Relaxed structures: F-43m SiC(110) on P-3m1 BaMg2P2(0001)

5 cells of SiC(110) on 4 of BaMg2P2(0001), with [001] along [11-20]; the film is strained by +0.0% and −2.0% in the plane and +0.2% along its normal. The learned potential PET-MAD placed the film on the substrate, for up to three pairs of terminations. DFT then relaxed up to 6 Å on each side of the interface, with the rest of the substrate held and the rest of the film rigid, and the same atoms of each slab alone.

The interface (12 Ba, 60 C, 24 Mg, 24 P and 60 Si atoms), relaxed in r2SCAN+rVV10:
180
Lattice="4.35 0 0 0 15.0689 0 0 0 53.76" pbc="T T F"
Mg 2.169 1.257 7.164
Mg 4.344 5.025 7.164
Mg 2.169 8.792 7.164
Mg 4.344 12.559 7.164
P 4.346 2.511 7.716
P 2.171 6.279 7.716
P 4.346 10.046 7.716
P 2.171 13.813 7.716
Ba 0.001 0.003 9.897
Ba 2.176 3.77 9.897
Ba 0.001 7.538 9.897
Ba 2.176 11.305 9.897
P 2.175 1.256 11.982
P 0 5.023 11.982
P 2.175 8.79 11.982
P 0 12.557 11.982
Mg 0 2.511 12.741
Mg 2.175 6.279 12.741
Mg 0 10.046 12.741
Mg 2.175 13.813 12.741
Mg 2.175 1.256 14.599
Mg 0 5.023 14.599
Mg 2.175 8.79 14.599
Mg 0 12.557 14.599
P 0 2.511 15.358
P 2.175 6.279 15.358
P 0 10.046 15.358
P 2.175 13.813 15.358
Ba 0 0 17.459
Ba 2.175 3.767 17.459
Ba 0 7.535 17.459
Ba 2.175 11.302 17.459
P 2.175 1.256 19.561
P 0 5.023 19.561
P 2.175 8.79 19.561
P 0 12.557 19.561
Mg 0 2.511 20.32
Mg 2.175 6.279 20.32
Mg 0 10.046 20.32
Mg 2.175 13.813 20.32
Mg 2.175 1.256 22.177
Mg 0 5.023 22.177
Mg 2.175 8.79 22.177
Mg 0 12.557 22.177
P 0 2.511 22.936
P 2.175 6.279 22.936
P 0 10.046 22.936
P 2.175 13.813 22.936
Ba 4.317 15.063 24.855
Ba 2.213 3.783 25.059
Ba 4.287 7.442 25.092
Ba 2.272 11.258 25.092
P 2.96 1.571 27.128
P 3.841 13.154 27.32
P 3.944 5.098 27.401
P 3.58 9.348 27.443
Mg 1.576 14.548 27.701
Mg 0.766 2.871 27.936
Mg 0.772 11.136 28.106
Mg 0.863 7.222 28.392
Si 2.88 1.295 29.637
Si 2.942 4.383 29.639
C 1.932 2.85 29.713
Si 2.926 10.155 29.712
C 1.994 11.72 29.701
Si 2.998 13.252 29.662
C 1.991 14.78 29.712
C 1.899 5.85 29.786
C 1.848 8.716 29.803
Si 2.815 7.289 30.133
C 4.122 1.269 31.121
Si 0.849 2.796 31.189
C 4.085 4.289 31.189
C 4.106 10.272 31.207
Si 0.881 11.774 31.191
C 4.143 13.28 31.161
Si 0.862 14.809 31.154
Si 0.842 5.753 31.279
C 4.137 7.28 31.346
Si 0.836 8.795 31.316
Si 3.025 1.254 32.712
Si 3.032 13.307 32.725
C 1.926 14.813 32.736
C 1.916 2.758 32.76
Si 3.016 4.255 32.757
C 1.919 5.762 32.819
C 1.931 8.794 32.831
Si 3.024 10.303 32.774
C 1.928 11.798 32.764
Si 2.995 7.272 32.868
C 4.099 1.248 34.284
Si 0.854 2.749 34.301
C 4.099 4.256 34.307
Si 0.844 5.753 34.334
C 4.117 7.277 34.344
Si 0.846 8.798 34.34
C 4.106 10.3 34.312
Si 0.855 11.81 34.304
C 4.102 13.309 34.291
Si 0.859 14.816 34.288
Si 3.025 1.251 35.853
C 1.927 2.757 35.853
Si 3.025 4.264 35.853
C 1.927 5.771 35.853
Si 3.025 7.278 35.853
C 1.927 8.785 35.853
Si 3.025 10.292 35.853
C 1.927 11.799 35.853
Si 3.025 13.306 35.853
C 1.927 14.813 35.853
C 4.102 1.251 37.394
Si 0.85 2.758 37.394
C 4.102 4.264 37.394
Si 0.85 5.771 37.394
C 4.102 7.278 37.394
Si 0.85 8.785 37.394
C 4.102 10.292 37.394
Si 0.85 11.799 37.394
C 4.102 13.306 37.394
Si 0.85 14.813 37.394
Si 3.025 1.251 38.935
C 1.927 2.757 38.935
Si 3.025 4.264 38.935
C 1.927 5.771 38.935
Si 3.025 7.278 38.935
C 1.927 8.785 38.935
Si 3.025 10.292 38.935
C 1.927 11.799 38.935
Si 3.025 13.306 38.935
C 1.927 14.813 38.935
C 4.102 1.251 40.475
Si 0.85 2.758 40.476
C 4.102 4.264 40.475
Si 0.85 5.771 40.476
C 4.102 7.278 40.475
Si 0.85 8.785 40.476
C 4.102 10.292 40.475
Si 0.85 11.799 40.476
C 4.102 13.306 40.475
Si 0.85 14.813 40.476
Si 3.029 1.249 42.016
C 1.931 2.756 42.01
Si 3.029 4.263 42.016
C 1.931 5.769 42.01
Si 3.029 7.276 42.016
C 1.931 8.783 42.01
Si 3.029 10.29 42.016
C 1.931 11.797 42.01
Si 3.029 13.304 42.016
C 1.931 14.811 42.01
Si 0.848 2.758 43.53
Si 0.848 5.772 43.53
Si 0.848 8.786 43.53
Si 0.848 11.799 43.53
Si 0.848 14.813 43.53
C 4.099 1.251 43.559
C 4.099 4.265 43.559
C 4.099 7.279 43.559
C 4.099 10.293 43.559
C 4.099 13.307 43.559
Si 3.027 1.25 45.141
C 1.953 2.757 45.098
Si 3.027 4.263 45.141
C 1.953 5.771 45.098
Si 3.027 7.277 45.141
C 1.953 8.784 45.098
Si 3.027 10.291 45.141
C 1.953 11.798 45.098
Si 3.027 13.305 45.141
C 1.953 14.812 45.098
Si 0.628 2.757 46.376
Si 0.628 5.771 46.376
Si 0.628 8.785 46.376
Si 0.628 11.798 46.376
Si 0.628 14.812 46.376
C 4.129 1.248 46.627
C 4.129 4.262 46.627
C 4.129 7.276 46.627
C 4.129 10.29 46.627
C 4.129 13.303 46.627

The strained slab of F-43m SiC(110) alone (60 C and 60 Si atoms), relaxed in r2SCAN+rVV10:
120
Lattice="4.35 0 0 0 15.0689 0 0 0 30.24" pbc="T T F"
C 1.954 2.759 6.645
C 1.954 5.773 6.645
C 1.954 8.787 6.644
C 1.954 11.8 6.644
C 1.954 14.814 6.645
Si 2.828 1.252 6.885
Si 2.828 4.266 6.885
Si 2.828 7.28 6.885
Si 2.828 10.294 6.885
Si 2.828 13.307 6.885
Si 0.86 2.759 8.132
Si 0.86 5.773 8.132
Si 0.86 8.787 8.132
Si 0.86 11.801 8.132
Si 0.86 14.814 8.132
C 4.134 1.252 8.177
C 4.134 4.266 8.177
C 4.134 7.28 8.177
C 4.134 10.294 8.177
C 4.134 13.308 8.177
Si 3.024 1.254 9.742
C 1.925 2.76 9.724
Si 3.024 4.267 9.742
C 1.925 5.774 9.724
Si 3.024 7.28 9.742
C 1.925 8.787 9.724
Si 3.024 10.294 9.742
C 1.925 11.801 9.724
Si 3.024 13.308 9.742
C 1.926 14.815 9.724
C 4.112 1.253 11.269
Si 0.859 2.76 11.264
C 4.112 4.267 11.269
Si 0.859 5.774 11.264
C 4.112 7.281 11.269
Si 0.859 8.788 11.264
C 4.112 10.295 11.269
Si 0.859 11.802 11.264
C 4.112 13.309 11.269
Si 0.86 14.815 11.264
Si 3.031 1.254 12.809
C 1.933 2.76 12.809
Si 3.031 4.267 12.809
C 1.933 5.774 12.809
Si 3.031 7.281 12.809
C 1.933 8.788 12.809
Si 3.031 10.295 12.809
C 1.933 11.802 12.809
Si 3.031 13.309 12.809
C 1.933 14.815 12.809
C 4.108 1.253 14.349
Si 0.856 2.76 14.349
C 4.108 4.267 14.349
Si 0.856 5.774 14.349
C 4.108 7.281 14.349
Si 0.856 8.788 14.349
C 4.108 10.295 14.349
Si 0.856 11.802 14.349
C 4.108 13.308 14.349
Si 0.856 14.815 14.349
Si 3.031 1.254 15.89
C 1.933 2.76 15.89
Si 3.031 4.267 15.89
C 1.933 5.774 15.89
Si 3.031 7.281 15.89
C 1.933 8.788 15.89
Si 3.031 10.295 15.89
C 1.933 11.802 15.89
Si 3.031 13.309 15.89
C 1.933 14.815 15.89
C 4.108 1.253 17.431
Si 0.856 2.76 17.431
C 4.108 4.267 17.431
Si 0.856 5.774 17.431
C 4.108 7.281 17.431
Si 0.856 8.788 17.431
C 4.108 10.295 17.431
Si 0.856 11.802 17.431
C 4.108 13.308 17.431
Si 0.856 14.815 17.431
Si 3.034 1.252 18.971
C 1.937 2.758 18.965
Si 3.034 4.266 18.971
C 1.937 5.772 18.965
Si 3.034 7.279 18.971
C 1.937 8.786 18.965
Si 3.034 10.293 18.971
C 1.937 11.8 18.965
Si 3.034 13.307 18.971
C 1.937 14.814 18.965
C 4.105 1.254 20.514
Si 0.853 2.761 20.485
C 4.105 4.268 20.514
Si 0.853 5.775 20.485
C 4.105 7.282 20.514
Si 0.853 8.788 20.485
C 4.105 10.296 20.514
Si 0.853 11.802 20.485
C 4.105 13.309 20.514
Si 0.853 14.816 20.485
Si 3.033 1.252 22.096
C 1.959 2.76 22.053
Si 3.033 4.266 22.096
C 1.959 5.773 22.053
Si 3.033 7.28 22.096
C 1.959 8.787 22.053
Si 3.033 10.294 22.096
C 1.959 11.801 22.053
Si 3.033 13.308 22.096
C 1.959 14.815 22.053
Si 0.634 2.76 23.331
Si 0.634 5.774 23.331
Si 0.634 8.787 23.331
Si 0.634 11.801 23.331
Si 0.634 14.815 23.331
C 4.135 1.251 23.582
C 4.135 4.265 23.582
C 4.135 7.279 23.582
C 4.135 10.293 23.582
C 4.135 13.306 23.582
